Relaxed structures: Im-3m Li(110) on Pm-3m ZrRh3(110)

8 cells of Li(110) on 3 of ZrRh3(110), with [001] along [1-11]; the film is strained by −2.2% and −2.2% in the plane and +1.4% along its normal. The learned potential PET-MAD placed the film on the substrate, for up to three pairs of terminations. DFT then relaxed up to 6 Å on each side of the interface, with the rest of the substrate held and the rest of the film rigid, and the same atoms of each slab alone.

The interface (Li40Rh45Zr15), relaxed in r2SCAN+rVV10:
100
Lattice="3.9219 5.5464 0 -7.8438 5.5464 0 0 0 38.4" pbc="T T F"
Zr -3.92 2.772 7.623
Zr 0.002 2.772 7.623
Rh -3.921 5.54 7.552
Rh 0.001 5.54 7.552
Zr -3.92 8.318 7.623
Rh -3.921 11.086 7.552
Rh -1.961 4.156 8.797
Rh 1.961 4.156 8.797
Rh -5.882 6.929 8.797
Rh -1.96 6.929 8.797
Rh 1.962 6.929 8.797
Rh -1.961 9.703 8.797
Zr -0.001 0.001 10.232
Rh 0 2.772 10.208
Zr -3.923 5.547 10.232
Zr -0.001 5.547 10.232
Rh -3.922 8.319 10.208
Rh 0 8.319 10.208
Rh -1.961 1.387 11.607
Rh -1.961 4.156 11.607
Rh 1.961 4.156 11.607
Rh -5.883 6.934 11.607
Rh -1.961 6.934 11.607
Rh -1.961 9.702 11.607
Rh 0 0 12.986
Zr -3.922 2.773 12.986
Zr 0 2.773 12.986
Rh -3.922 5.546 12.986
Rh 0 5.546 12.986
Zr -3.922 8.32 12.986
Rh -1.961 1.387 14.372
Rh -5.883 4.16 14.372
Rh -1.961 4.16 14.372
Rh 1.961 4.16 14.372
Rh -5.883 6.933 14.372
Rh -1.961 6.933 14.372
Rh -3.922 2.773 15.769
Rh 0 2.776 15.751
Zr -7.84 5.548 15.754
Zr -3.919 5.546 15.754
Zr -0.005 5.548 15.754
Rh -3.92 8.32 15.752
Rh -1.967 1.405 17.115
Rh -1.97 4.144 17.115
Rh 1.962 4.158 17.118
Rh -5.88 6.946 17.11
Rh -1.953 6.953 17.114
Rh -1.954 9.684 17.114
Zr -0.002 2.774 18.487
Rh -7.834 5.545 18.492
Rh -3.929 5.538 18.512
Rh 0.002 5.562 18.502
Zr -3.92 8.331 18.495
Zr 0 8.315 18.595
Rh -5.871 4.227 19.82
Rh -1.938 4.21 19.838
Rh -2.042 6.9 19.821
Rh 2.005 6.872 19.84
Rh 1.927 4.167 19.872
Rh -5.842 6.936 19.864
Li -7.673 5.556 20.937
Li -0.191 5.7 20.964
Li -3.87 5.472 21.088
Li 0.04 2.825 21.359
Li -4.23 8.409 21.389
Li -2.89 2.715 21.632
Li -1.597 8.329 21.814
Li 1.961 5.476 22.081
Li -5.881 6.569 22.749
Li -1.622 4.631 23.146
Li -0.933 1.666 23.935
Li 1.393 3.724 23.946
Li -3.063 7.034 23.902
Li -3.563 9.96 23.858
Li -4.474 4.195 23.993
Li 0.076 6.803 23.99
Li -2.706 2.767 26.332
Li 0.236 2.767 26.332
Li -6.628 5.54 26.332
Li -3.686 5.54 26.332
Li -0.745 5.54 26.332
Li 2.196 5.54 26.332
Li -4.667 8.313 26.332
Li -1.725 8.313 26.332
Li -0.74 1.384 28.769
Li -4.662 4.158 28.769
Li -1.72 4.158 28.769
Li 1.221 4.158 28.769
Li -5.642 6.931 28.769
Li -2.701 6.931 28.769
Li 0.241 6.931 28.769
Li -3.681 9.704 28.769
Li -2.715 2.786 31.152
Li 0.227 2.786 31.152
Li -6.637 5.559 31.152
Li -3.695 5.559 31.152
Li -0.754 5.559 31.152
Li 2.188 5.559 31.152
Li -4.676 8.332 31.152
Li -1.734 8.332 31.152

The strained slab of Im-3m Li(110) alone (Li40), relaxed in r2SCAN+rVV10:
40
Lattice="3.9219 5.5464 0 -7.8438 5.5464 0 0 0 23.04" pbc="T T F"
Li 0.162 2.845 6.734
Li -2.774 2.853 6.701
Li -6.69 5.622 6.687
Li -3.745 5.631 6.723
Li -0.8 5.613 6.725
Li 2.115 5.624 6.742
Li -4.744 8.406 6.699
Li -1.797 8.39 6.73
Li -0.736 1.403 9.108
Li -4.665 4.184 9.101
Li -1.726 4.173 9.1
Li 1.212 4.181 9.115
Li -5.64 6.952 9.092
Li -2.693 6.95 9.11
Li 0.247 6.957 9.106
Li -3.684 9.726 9.091
Li -2.681 2.764 11.533
Li 0.261 2.764 11.533
Li -6.603 5.538 11.533
Li -3.661 5.538 11.533
Li -0.72 5.538 11.533
Li 2.222 5.538 11.533
Li -4.642 8.311 11.533
Li -1.7 8.311 11.533
Li -0.715 1.382 13.97
Li -4.637 4.155 13.97
Li -1.695 4.155 13.97
Li 1.246 4.155 13.97
Li -5.617 6.929 13.97
Li -2.676 6.929 13.97
Li 0.266 6.929 13.97
Li -3.656 9.702 13.97
Li -2.69 2.784 16.353
Li 0.252 2.784 16.353
Li -6.612 5.557 16.353
Li -3.67 5.557 16.353
Li -0.729 5.557 16.353
Li 2.213 5.557 16.353
Li -4.651 8.33 16.353
Li -1.709 8.33 16.353

The interface (Li40Rh45Zr15), relaxed in r2SCAN+rVV10:
100
Lattice="3.9219 5.5464 0 -7.8438 5.5464 0 0 0 38.4" pbc="T T F"
Rh -1.961 1.417 7.399
Rh -1.958 4.128 7.398
Rh 1.963 4.129 7.398
Rh -5.883 6.964 7.399
Rh -1.961 6.964 7.399
Rh -1.958 9.675 7.398
Zr 0 0.002 8.619
Zr -3.922 5.549 8.619
Zr -0.001 5.549 8.619
Rh -3.921 2.775 8.656
Rh 0.001 2.775 8.656
Rh -3.921 8.322 8.656
Rh -5.883 4.171 10.034
Rh -1.961 4.171 10.034
Rh 1.961 4.172 10.034
Rh -5.882 6.923 10.033
Rh -1.96 6.923 10.033
Rh 1.962 6.923 10.033
Rh 0 0.001 11.414
Zr -3.923 2.776 11.41
Zr -0.001 2.776 11.41
Rh -3.922 5.547 11.414
Rh 0 5.547 11.414
Zr -3.923 8.322 11.41
Rh -1.961 1.387 12.786
Rh -5.883 4.16 12.786
Rh -1.961 4.16 12.786
Rh 1.961 4.16 12.786
Rh -5.883 6.933 12.786
Rh -1.961 6.933 12.786
Zr 0 0 14.173
Rh -3.922 2.773 14.173
Rh 0 2.773 14.173
Zr -3.922 5.546 14.173
Zr 0 5.546 14.173
Rh -3.922 8.32 14.173
Rh -1.956 1.387 15.555
Rh -1.96 4.16 15.555
Rh 1.957 4.16 15.556
Rh -5.884 6.933 15.555
Rh -1.957 6.935 15.551
Rh -1.965 9.705 15.552
Zr -3.916 2.771 16.908
Zr 0 2.774 16.925
Rh -3.922 5.546 16.909
Rh 0.002 5.548 16.925
Rh 3.92 5.545 16.926
Zr -3.928 8.323 16.909
Rh -1.952 1.398 18.412
Rh -1.954 4.133 18.412
Rh 1.953 4.149 18.415
Rh -5.891 6.96 18.411
Rh -1.96 6.955 18.397
Rh -1.963 9.686 18.399
Zr -7.827 5.535 19.515
Zr -3.923 5.548 19.459
Zr -0.017 5.557 19.513
Rh -3.925 8.335 19.701
Rh 0.001 8.306 19.697
Rh 0.001 2.774 19.755
Li -1.858 1.497 21.11
Li -5.74 4.069 21.127
Li 1.849 4.067 21.137
Li -2.098 7.029 21.117
Li -2.001 4.037 21.176
Li -5.846 7.067 21.169
Li -0.028 7.991 22.135
Li -3.89 8.636 22.142
Li -0.008 2.756 22.592
Li -3.904 5.571 23.329
Li -0.812 5.501 23.611
Li -6.959 5.576 23.633
Li 1.999 5.591 23.706
Li -2.476 2.866 24.217
Li -5.404 8.296 24.216
Li -1.949 8.314 24.162
Li -0.966 1.403 26.415
Li -4.888 4.176 26.415
Li -1.947 4.176 26.415
Li 0.995 4.176 26.415
Li -5.869 6.949 26.415
Li -2.927 6.949 26.415
Li 0.014 6.949 26.415
Li -3.907 9.722 26.415
Li -2.922 2.793 28.852
Li 0.019 2.794 28.852
Li -6.844 5.567 28.852
Li -3.902 5.567 28.852
Li -0.961 5.567 28.852
Li 1.98 5.567 28.852
Li -4.883 8.34 28.852
Li -1.942 8.34 28.852
Li -0.975 1.422 31.235
Li -4.897 4.195 31.235
Li -1.955 4.195 31.235
Li 0.986 4.195 31.235
Li -5.878 6.968 31.235
Li -2.936 6.968 31.235
Li 0.005 6.968 31.235
Li -3.917 9.741 31.235
